Relaxed structures from a DFT study of the In vacancy at the perfect screw dislocation in InP (F-43m)

They can include metastable forms and reference structures, such as a clean host or a free molecule. Learned potentials proposed many of the starting structures, and made any amorphous part.

The defect in the dipole's cell (In287P288, charge -3), relaxed in r2SCAN:
575
Lattice="22.1075 -20.4519 2.0873 21.4886 20.4519 -2.0897 0 0 16.707" pbc="T T T"
In 31.321 10.635 -1.024
P 14.396 9.725 -0.789
P 28.895 9.847 -0.804
In 14.393 7.172 -0.697
P 26.495 6.43 -0.613
P 21.651 9.802 -0.569
In 16.802 10.599 -0.633
In 24.064 10.671 -0.618
P 16.797 13.152 -0.6
In 26.463 14.102 -0.643
P 19.256 6.374 -0.537
In 21.67 7.242 -0.52
P 24.051 13.233 -0.544
In 19.199 14.026 -0.511
In 19.293 3.82 -0.374
P 19.177 16.578 -0.348
In 21.571 17.461 -0.328
In 17.113 0.405 -0.036
In 42.337 0.413 0.032
P 21.485 20.007 -0.026
P 14.776 -0.532 0.054
In 6.017 0.498 0.108
P 29.379 -0.241 0.164
P 26.802 -3.761 0.419
In 14.703 -3.075 0.416
P 5.915 3.038 0.417
In 37.342 3.72 0.442
In 29.21 -2.756 0.542
P 34.953 2.819 0.602
P 12.349 -4.047 0.74
In 8.324 3.855 0.68
In 12.284 -6.568 0.821
P 8.328 6.42 0.785
P 31.618 -7.203 0.866
In 32.533 7.193 0.908
P 10.746 9.786 1.022
P 32.544 9.771 1.026
In 30.181 3.805 1.123
In 10.746 7.225 1.134
P 9.837 -7.25 1.182
In 34.003 -6.303 1.226
P 30.118 6.395 1.202
P 33.938 -3.728 1.3
In 13.166 10.618 1.25
In 27.699 10.687 1.319
P 13.234 2.891 1.385
P 15.618 6.338 1.426
P 27.695 13.258 1.411
P 11.153 -0.613 1.525
In 18.031 7.203 1.535
In 25.296 7.269 1.484
P 18.019 9.761 1.47
P 25.28 9.835 1.46
In 20.429 10.632 1.52
In 15.561 14.028 1.464
P 4.943 -3.787 1.64
In 36.368 -2.992 1.633
In 7.34 -2.879 1.563
P 27.744 2.995 1.608
In 15.634 3.78 1.591
P 22.88 6.402 1.575
P 20.414 13.189 1.575
In 22.82 14.061 1.564
P 20.502 2.964 1.746
In 22.913 3.839 1.734
P 22.787 16.616 1.741
P 36.145 -0.454 1.96
In 13.464 0.382 2.01
In 27.765 0.407 1.978
P 18.213 -0.466 2.12
P 25.357 -0.416 2.085
In 20.615 0.418 2.071
In 38.589 0.375 2.088
In 2.371 0.454 2.082
P 7.237 -0.356 2.172
P 20.792 -17.489 2.407
In 23.189 -16.602 2.414
P 23.109 -3.836 2.396
In 18.289 -3.017 2.39
In 25.523 -2.949 2.446
P 15.886 -3.896 2.53
P 38.613 2.92 2.497
In 4.71 3.879 2.522
P 23.174 -14.047 2.566
In 18.304 -13.275 2.607
In 25.58 -13.172 2.645
In 20.727 -9.828 2.615
P 20.727 -7.269 2.561
In 23.136 -6.386 2.569
P 15.902 -14.154 2.709
P 18.32 -10.708 2.669
P 25.586 -10.615 2.673
P 28.004 -7.176 2.724
In 15.891 -6.455 2.667
P 30.452 -3.753 2.707
In 11.038 -3.023 2.701
In 27.994 -9.725 2.815
In 31.35 0.271 2.791
P 9.553 3.126 2.841
In 33.711 3.69 2.79
In 13.475 -9.874 2.885
P 13.486 -7.312 2.922
In 30.426 -6.295 2.92
P 33.757 6.289 2.94
In 9.484 0.59 3.09
In 31.326 10.646 3.149
P 31.312 2.904 3.21
P 35.268 -7.284 3.29
In 8.626 -6.339 3.316
P 11.983 6.35 3.275
In 28.936 7.223 3.332
In 11.99 3.78 3.397
P 14.379 9.768 3.383
P 28.912 9.806 3.372
P 8.662 -3.76 3.515
In 32.779 -2.786 3.453
In 14.394 7.207 3.479
In 16.794 10.617 3.539
In 26.458 14.092 3.528
P 19.246 6.355 3.641
P 26.505 6.422 3.563
P 21.645 9.792 3.607
In 24.058 10.661 3.56
P 16.78 13.173 3.566
P 24.047 13.223 3.631
P 37.653 -3.874 3.686
P 16.858 2.918 3.728
In 26.551 3.854 3.678
In 21.659 7.231 3.655
In 19.187 14.039 3.665
In 3.698 -2.953 3.775
In 40.048 -3.009 3.831
P 24.13 3 3.836
In 19.273 3.796 3.808
P 19.157 16.595 3.826
In 21.556 17.473 3.852
P 39.965 -0.46 4.095
P 29.057 -0.354 4.103
In 16.907 0.38 4.145
P 3.533 -0.416 4.159
P 21.821 -0.442 4.176
In 35.11 0.321 4.25
In 42.355 0.417 4.155
In 5.904 0.456 4.248
In 24.214 0.451 4.161
P 21.453 20.021 4.153
P 14.463 -0.489 4.256
P 24.419 -17.451 4.481
In 19.53 -16.663 4.513
P 19.501 -3.876 4.487
In 21.906 -2.989 4.465
In 19.516 -6.432 4.646
P 26.739 -3.794 4.59
In 14.635 -3.037 4.591
P 5.94 3.019 4.595
In 37.373 3.754 4.64
P 19.537 -14.1 4.678
P 26.799 -14.019 4.739
In 21.942 -13.219 4.659
P 21.947 -10.659 4.706
In 24.358 -9.78 4.747
P 17.111 -7.312 4.74
P 24.354 -7.225 4.678
In 29.141 -2.849 4.655
In 14.674 -13.317 4.832
In 17.103 -9.873 4.77
In 26.768 -6.339 4.778
P 34.986 2.872 4.827
In 29.207 -13.16 4.927
P 14.701 -10.75 4.927
P 29.209 -10.609 4.92
P 12.194 -3.783 4.89
P 32.799 -0.545 4.877
In 8.323 3.967 4.902
P 31.639 -7.24 5.046
In 12.227 -6.383 4.989
P 8.314 6.498 4.976
In 32.536 7.166 5.071
In 31.631 -9.787 5.158
P 32.54 9.748 5.191
P 10.75 9.794 5.205
In 10.753 7.237 5.311
P 9.83 -7.229 5.363
In 34.079 -6.495 5.392
P 34.111 -3.986 5.409
In 30.174 3.7 5.399
P 30.137 6.316 5.385
In 13.17 10.612 5.464
In 27.691 10.674 5.474
P 13.217 2.828 5.597
P 15.609 6.317 5.596
P 18.014 9.757 5.637
P 25.276 9.822 5.634
P 27.678 13.239 5.584
In 7.362 -2.926 5.714
P 22.877 6.4 5.75
In 18.022 7.196 5.708
In 25.294 7.256 5.656
In 20.425 10.632 5.693
P 20.415 13.192 5.743
In 15.573 14.003 5.664
In 22.823 14.068 5.735
P 4.949 -3.803 5.81
In 36.456 -3.056 5.809
P 27.729 3.007 5.793
In 15.62 3.751 5.778
P 20.507 2.963 5.92
In 22.918 3.841 5.906
P 22.797 16.626 5.907
In 9.461 0.551 6.044
In 27.844 0.459 6.145
P 18.204 -0.48 6.219
P 36.533 -0.52 6.185
In 20.596 0.414 6.215
P 7.12 -0.416 6.301
P 25.418 -0.401 6.275
In 38.859 0.394 6.261
In 2.357 0.455 6.29
In 13.365 0.345 6.443
In 18.272 -3.027 6.548
P 20.788 -17.489 6.569
In 23.186 -16.608 6.58
P 23.114 -3.83 6.586
In 25.526 -2.938 6.637
P 23.176 -14.052 6.737
P 20.728 -7.264 6.746
P 15.872 -3.914 6.661
P 38.667 2.927 6.669
In 4.706 3.878 6.672
In 18.311 -13.261 6.785
In 25.582 -13.174 6.822
P 25.581 -10.62 6.848
In 20.729 -9.822 6.795
In 15.884 -6.472 6.825
In 23.139 -6.383 6.751
P 15.909 -14.129 6.9
P 18.322 -10.697 6.853
P 27.99 -7.203 6.896
P 30.416 -3.79 6.856
In 13.467 -9.886 7.018
In 27.995 -9.754 6.987
P 13.472 -7.32 7.017
P 9.541 2.987 6.971
In 33.723 3.732 7.017
In 30.409 -6.335 7.074
In 11.042 -3.132 7.131
P 33.758 6.32 7.129
P 33.006 -0.624 7.161
In 31.32 10.622 7.319
In 32.862 -3.141 7.445
P 11.968 6.341 7.449
P 35.271 -7.291 7.546
In 8.604 -6.363 7.503
In 11.941 3.777 7.549
In 28.921 7.239 7.471
P 28.901 9.81 7.53
P 11.155 -0.614 7.614
P 31.329 2.931 7.554
P 14.394 9.725 7.561
P 8.612 -3.799 7.727
P 26.503 6.412 7.737
In 14.392 7.171 7.654
In 16.801 10.595 7.72
In 24.062 10.669 7.732
In 26.459 14.102 7.702
P 19.255 6.374 7.816
In 21.668 7.241 7.833
P 21.648 9.802 7.782
P 16.797 13.149 7.752
P 24.047 13.232 7.807
In 19.199 14.027 7.844
P 37.665 -3.901 7.909
In 3.71 -2.937 7.942
P 16.894 2.932 7.91
In 26.545 3.847 7.894
In 40.054 -3.018 8.029
P 24.123 2.997 8.015
In 19.297 3.819 7.983
P 19.178 16.581 8.007
In 21.572 17.465 8.027
In 35.171 0.32 8.226
P 3.612 -0.396 8.336
P 21.783 -0.435 8.349
P 28.933 -0.411 8.334
In 17.118 0.404 8.325
In 24.189 0.448 8.322
P 21.484 20.011 8.332
P 14.78 -0.533 8.41
P 39.993 -0.474 8.359
In 42.367 0.419 8.373
In 6.013 0.498 8.46
In 21.887 -2.982 8.641
In 31.291 0.529 8.644
P 24.411 -17.447 8.656
In 19.567 -16.638 8.69
P 19.479 -3.865 8.661
In 21.957 -13.21 8.833
In 19.505 -6.422 8.823
P 26.757 -3.797 8.77
In 14.702 -3.077 8.77
P 5.913 3.038 8.77
In 37.398 3.743 8.803
P 19.554 -14.083 8.852
P 26.801 -14.017 8.916
P 21.956 -10.653 8.882
In 24.365 -9.776 8.925
P 17.095 -7.295 8.919
P 24.361 -7.223 8.857
In 29.182 -2.914 8.875
In 14.677 -13.28 9.016
In 17.095 -9.859 8.95
In 26.775 -6.344 8.955
P 35.012 2.831 8.99
In 8.322 3.852 9.034
In 29.204 -13.14 9.137
P 14.681 -10.705 9.105
P 29.211 -10.59 9.112
P 12.348 -4.051 9.093
P 8.326 6.417 9.14
P 31.631 -7.215 9.224
In 12.282 -6.573 9.171
In 31.639 -9.774 9.341
In 32.556 7.21 9.266
P 10.745 9.78 9.382
P 32.549 9.784 9.377
P 9.835 -7.262 9.531
In 10.744 7.219 9.491
In 34.038 -6.385 9.598
In 30.149 3.935 9.628
P 30.116 6.481 9.571
In 13.171 10.59 9.615
In 27.698 10.686 9.646
P 34.012 -3.815 9.685
P 13.233 2.89 9.738
P 15.617 6.338 9.779
In 25.3 7.263 9.833
P 18.017 9.761 9.824
P 25.282 9.83 9.806
P 27.695 13.257 9.751
In 15.575 14 9.832
In 7.337 -2.879 9.914
P 11.153 -0.614 9.877
In 15.633 3.78 9.944
P 22.883 6.4 9.927
In 18.03 7.203 9.887
In 20.427 10.632 9.873
P 20.413 13.19 9.93
In 22.819 14.063 9.916
P 4.939 -3.787 9.991
In 36.437 -3.042 9.995
P 27.757 3.011 9.987
P 20.512 2.965 10.103
In 22.925 3.838 10.097
P 22.784 16.617 10.097
P 36.315 -0.5 10.369
In 13.464 0.382 10.363
In 20.632 0.421 10.449
In 27.75 0.449 10.408
In 2.372 0.457 10.438
P 18.226 -0.462 10.483
P 7.232 -0.356 10.526
P 25.36 -0.41 10.457
In 38.72 0.384 10.451
In 18.293 -3.013 10.748
P 20.801 -17.483 10.753
In 23.197 -16.597 10.764
P 23.11 -3.83 10.752
In 25.523 -2.946 10.815
P 23.178 -14.041 10.917
P 20.729 -7.263 10.915
In 23.138 -6.381 10.925
P 15.89 -3.892 10.884
P 38.652 2.927 10.856
In 4.71 3.881 10.876
In 18.319 -13.262 10.959
In 25.584 -13.168 10.998
P 18.325 -10.698 11.022
P 25.588 -10.61 11.027
In 20.732 -9.821 10.969
In 15.894 -6.45 11.022
P 15.915 -14.136 11.065
P 28.005 -7.171 11.08
P 30.464 -3.743 11.074
In 11.038 -3.023 11.052
In 13.481 -9.864 11.239
In 27.997 -9.724 11.171
P 9.552 3.123 11.194
In 33.783 3.759 11.185
P 13.489 -7.304 11.276
In 30.429 -6.305 11.269
P 33.784 6.343 11.306
In 9.482 0.587 11.442
In 31.306 0.607 11.534
In 31.331 10.665 11.5
P 11.983 6.347 11.631
P 35.28 -7.314 11.677
In 8.626 -6.339 11.662
P 31.347 3.16 11.718
In 28.906 7.297 11.696
P 28.904 9.861 11.72
In 11.989 3.777 11.75
In 14.395 7.2 11.838
P 14.381 9.759 11.75
P 8.662 -3.76 11.864
In 32.862 -3.007 11.852
P 26.504 6.426 11.918
In 16.796 10.608 11.9
In 24.061 10.662 11.908
P 16.785 13.163 11.937
In 26.461 14.09 11.874
P 19.247 6.358 11.992
In 21.66 7.233 12.006
P 21.648 9.793 11.958
P 24.05 13.223 11.981
In 19.19 14.035 12.025
P 37.674 -3.903 12.066
In 3.696 -2.952 12.128
P 16.859 2.921 12.08
In 26.564 3.856 12.083
In 40.063 -3.017 12.197
P 24.144 3 12.199
In 19.273 3.799 12.159
P 19.158 16.589 12.196
In 21.555 17.471 12.213
P 39.987 -0.47 12.496
P 3.528 -0.416 12.517
P 21.87 -0.427 12.548
P 29.068 -0.316 12.507
In 16.908 0.383 12.5
In 42.371 0.417 12.529
P 21.453 20.017 12.528
P 14.464 -0.485 12.609
In 35.284 0.386 12.587
In 5.9 0.457 12.603
In 24.282 0.457 12.578
P 24.419 -17.448 12.835
P 19.514 -3.864 12.843
In 21.92 -2.975 12.829
In 19.562 -16.649 12.868
P 26.76 -3.764 12.947
In 14.638 -3.032 12.945
P 5.939 3.02 12.949
P 19.551 -14.088 13.032
In 21.955 -13.207 13.013
P 24.365 -7.209 13.031
In 19.528 -6.419 13.003
P 32.997 -0.634 13
In 37.405 3.77 12.998
P 26.798 -14.017 13.093
P 21.956 -10.647 13.059
In 17.118 -9.856 13.126
In 24.366 -9.766 13.102
P 17.122 -7.297 13.094
In 26.778 -6.315 13.135
In 29.174 -2.844 13.05
In 14.704 -13.285 13.191
P 12.195 -3.775 13.243
P 35.022 2.893 13.206
In 29.206 -13.16 13.281
P 14.716 -10.724 13.282
P 29.205 -10.608 13.277
In 12.231 -6.372 13.342
In 8.322 3.967 13.255
P 8.313 6.498 13.33
P 31.624 -7.236 13.407
In 32.549 7.222 13.441
In 31.626 -9.787 13.514
P 32.55 9.795 13.546
P 10.748 9.796 13.558
P 9.832 -7.213 13.713
In 10.752 7.238 13.664
In 34.068 -6.533 13.771
P 30.121 6.477 13.754
In 13.167 10.612 13.828
In 27.686 10.692 13.839
P 34.114 -4.027 13.856
P 13.215 2.828 13.95
In 30.182 3.919 13.924
P 27.677 13.254 13.94
P 15.611 6.315 13.953
In 25.292 7.265 14.013
P 18.018 9.755 13.995
P 25.275 9.83 13.986
In 20.43 10.629 14.047
In 15.564 14.008 14.025
In 7.363 -2.925 14.065
In 15.62 3.75 14.131
P 22.876 6.404 14.101
In 18.024 7.194 14.063
P 20.421 13.189 14.1
In 22.829 14.065 14.089
P 4.951 -3.804 14.16
In 36.46 -3.064 14.168
P 27.767 3.035 14.177
P 20.504 2.966 14.269
In 22.915 3.846 14.26
P 22.802 16.622 14.262
In 9.46 0.552 14.397
P 18.21 -0.475 14.57
P 36.5 -0.542 14.596
In 20.603 0.418 14.567
In 38.828 0.386 14.647
P 7.119 -0.416 14.653
P 25.576 -0.35 14.667
In 2.356 0.454 14.653
In 28.086 0.512 14.739
In 13.36 0.346 14.795
P 20.797 -17.487 14.931
In 23.192 -16.605 14.938
P 23.148 -3.806 14.94
In 18.279 -3.02 14.902
P 15.878 -3.904 15.015
In 25.563 -2.893 15.012
P 38.666 2.923 15.033
In 4.705 3.879 15.028
P 23.179 -14.048 15.093
In 18.328 -13.248 15.14
P 20.745 -7.249 15.1
In 23.157 -6.361 15.108
In 25.584 -13.168 15.177
P 18.335 -10.685 15.208
P 25.582 -10.614 15.202
In 20.742 -9.808 15.151
P 27.989 -7.192 15.249
In 15.893 -6.46 15.18
P 30.394 -3.762 15.23
P 32.626 -0.445 15.205
P 15.927 -14.114 15.256
In 27.994 -9.743 15.343
P 9.541 2.988 15.324
In 13.481 -9.862 15.375
P 13.48 -7.3 15.371
In 30.398 -6.301 15.436
In 33.61 3.766 15.38
In 11.043 -3.128 15.486
P 33.767 6.351 15.48
In 32.813 -2.938 15.763
P 31.328 2.75 15.797
P 11.969 6.342 15.801
P 35.262 -7.292 15.922
In 8.606 -6.356 15.858
In 11.941 3.778 15.902
In 28.907 7.285 15.876
P 11.152 -0.611 15.969
P 8.613 -3.794 16.081
In 26.532 3.86 16.249
P 37.644 -3.898 16.283
In 3.715 -2.941 16.296
P 16.891 2.933 16.262
In 40.034 -3.02 16.392
P 24.112 3.001 16.364
In 34.866 0.3 16.466
P 39.958 -0.48 16.742
P 3.618 -0.4 16.692
P 21.797 -0.429 16.692
In 24.214 0.447 16.654
P 24.411 -17.448 17.015
P 19.487 -3.86 17.012
In 21.897 -2.976 16.989
In 19.565 -16.641 17.05
P 19.555 -14.084 17.21
In 21.958 -13.207 17.189
P 21.961 -10.649 17.237
P 24.376 -7.21 17.211
In 19.512 -6.417 17.176
P 26.802 -14.016 17.271
In 17.102 -9.851 17.305
In 24.37 -9.765 17.28
P 17.103 -7.288 17.273
In 26.79 -6.309 17.31
In 14.683 -13.268 17.37
In 29.204 -13.136 17.49
P 14.69 -10.694 17.458
P 29.212 -10.587 17.463
In 31.637 -9.759 17.691
